Relaxed surfaces of Ca3Cu4Ge4 (Immm)

Miller indices refer to the conventional cell with roughly a = 4.2 Å, b = 4.2 Å, c = 24.3 Å. A slab's termination, or an adsorbate's site, needn't be the most stable one. Unless it was free, the lattice is the bulk crystal's, which may come from another functional.

A (114) slab with Ca6Ge2 beyond the crystal's formula (Ca18Cu16Ge18), relaxed in r2SCAN+rVV10:
52
Lattice="5.8608 0 0 -2.906 13.3814 0 0 0 28.7282" pbc="T T F"
Ca 4.331 5.6 7.789
Ca -0.127 9.746 7.955
Ge 2.907 10.874 8.187
Ca 4.649 0.298 8.322
Ge 4.327 3.241 9.437
Ge -0.03 7.146 9.697
Cu 1.445 11.005 10.008
Ca 1.408 4.275 10.187
Ca 2.893 8.307 10.314
Cu 3.022 1.603 10.635
Cu 4.346 5.444 10.601
Cu -0.21 1.644 10.731
Ca -1.48 12.135 10.692
Ge -0.001 9.34 10.951
Ge 1.421 13.032 11.214
Ge 1.441 2.089 12.354
Ge 2.906 5.844 12.45
Cu -1.496 9.68 12.732
Ca 4.346 3.145 12.888
Ca -0.044 6.939 12.99
Cu 2.875 0.254 13.081
Cu 5.804 0.259 13.059
Ca 1.44 10.825 13.303
Cu 1.442 4.238 13.368
Ge 2.847 8.055 13.516
Ge -1.494 11.819 13.768
Ge 4.339 0.826 14.96
Ge -0.002 4.59 15.212
Ca 1.406 1.82 15.426
Cu 1.403 8.407 15.36
Cu -0.03 12.391 15.648
Ca 2.889 5.706 15.739
Cu 2.902 12.386 15.67
Ca -1.501 9.5 15.84
Cu 4.341 2.965 15.996
Ge -0.061 6.801 16.278
Ge 1.404 10.556 16.375
Ge -1.482 12.994 17.514
Ge 2.846 3.305 17.777
Ca 4.325 0.51 18.036
Cu 3.055 11.001 17.997
Cu -1.501 7.201 18.127
Cu -0.177 11.042 18.094
Ca -0.047 4.338 18.415
Ca 1.438 8.37 18.542
Cu 1.4 1.64 18.72
Ge 2.875 5.499 19.031
Ge -1.481 9.404 19.291
Ca -1.804 12.347 20.406
Ge -0.062 1.771 20.541
Ca 2.972 2.899 20.773
Ca -1.485 7.045 20.939

A (114) slab with Ca3Cu6Ge2 beyond the crystal's formula (Ca12Cu18Ge14), relaxed in r2SCAN+rVV10:
44
Lattice="5.8608 0 0 -2.906 13.3814 0 0 0 24.4205" pbc="T T F"
Ge 1.451 7.18 7.427
Cu 2.804 10.933 7.88
Ca -1.499 8.108 7.995
Cu 1.352 1.426 8.101
Ca -0.122 12.053 8.318
Cu 0.186 5.479 8.515
Cu 2.745 5.516 8.505
Cu 1.393 9.209 8.527
Ca 4.396 2.69 8.565
Ge 2.785 13.146 8.554
Ge 1.501 3.537 9.004
Ge 4.39 5.894 10.171
Ge -0.08 9.696 10.305
Cu 4.359 0.169 10.463
Ca 1.452 6.984 10.786
Cu 0.031 4.086 10.922
Cu 2.89 4.109 10.927
Ca 2.875 10.798 10.872
Ca 1.425 1.272 11.146
Cu -1.489 8.053 11.203
Ge -0.013 11.915 11.413
Ge 4.364 2.281 11.595
Ge 1.46 4.683 12.825
Ge 2.931 8.431 13.008
Cu -1.454 12.292 13.218
Ca 4.399 5.693 13.275
Cu -0.068 2.878 13.498
Cu 2.934 2.855 13.493
Ca 0.043 9.548 13.549
Ca 1.466 13.362 13.635
Cu 1.465 6.795 13.958
Ge 2.998 10.65 14.116
Ge 1.435 1.07 14.249
Ge 4.323 3.427 15.417
Cu 3.079 1.449 15.915
Cu -0.223 1.485 15.905
Ca 1.429 4.274 15.855
Ge 0.134 7.2 15.867
Cu 1.526 11.137 15.893
Ca 3.04 8.293 16.102
Cu 4.472 5.538 16.32
Ca -1.443 12.237 16.425
Cu 0.115 9.412 16.541
Ge 1.467 13.165 16.993

A (114) slab with Ca6 beyond the crystal's formula (Ca18Cu16Ge16), relaxed in r2SCAN+rVV10:
50
Lattice="5.8608 0 0 -2.906 13.3814 0 0 0 28.7282" pbc="T T F"
Ca 4.285 5.541 7.737
Ca 0.015 9.446 7.883
Ca 4.39 0.425 8.353
Ge 4.276 3.225 9.456
Ge -0.075 7.068 9.653
Cu 1.322 11.052 9.877
Ca 1.379 4.234 10.209
Ca 2.833 8.198 10.426
Cu 4.307 5.404 10.598
Cu -0.213 1.632 10.718
Cu 2.989 1.579 10.686
Ca -1.502 12.168 10.723
Ge -0.07 9.359 10.814
Ge 1.45 13.009 11.156
Ge 1.406 2.073 12.385
Ge 2.898 5.811 12.472
Cu -1.493 9.691 12.67
Ca 4.329 3.122 12.905
Ca -0.046 6.941 12.978
Cu 2.924 0.25 13.064
Cu 5.759 0.259 13.081
Ca 1.435 10.809 13.283
Cu 1.418 4.228 13.387
Ge 2.892 8.046 13.532
Ge -1.489 11.822 13.736
Ge 4.334 0.823 14.992
Ge -0.046 4.599 15.197
Cu 1.428 8.417 15.342
Ca 1.411 1.836 15.446
Cu 2.947 12.386 15.647
Cu -0.079 12.395 15.664
Ca 2.891 5.704 15.75
Ca -1.484 9.523 15.823
Cu 4.338 2.954 16.058
Ge -0.053 6.834 16.256
Ge 1.439 10.572 16.343
Ge -1.511 13.018 17.572
Ge 2.915 3.286 17.915
Ca 4.347 0.476 18.005
Cu 3.058 11.013 18.011
Cu -0.143 11.066 18.042
Cu -1.462 7.241 18.13
Ca 0.012 4.447 18.302
Ca 1.466 8.411 18.519
Cu 1.523 1.593 18.851
Ge 2.92 5.577 19.075
Ge -1.431 9.42 19.272
Ca -1.545 12.22 20.376
Ca 2.83 3.199 20.845
Ca -1.44 7.104 20.991
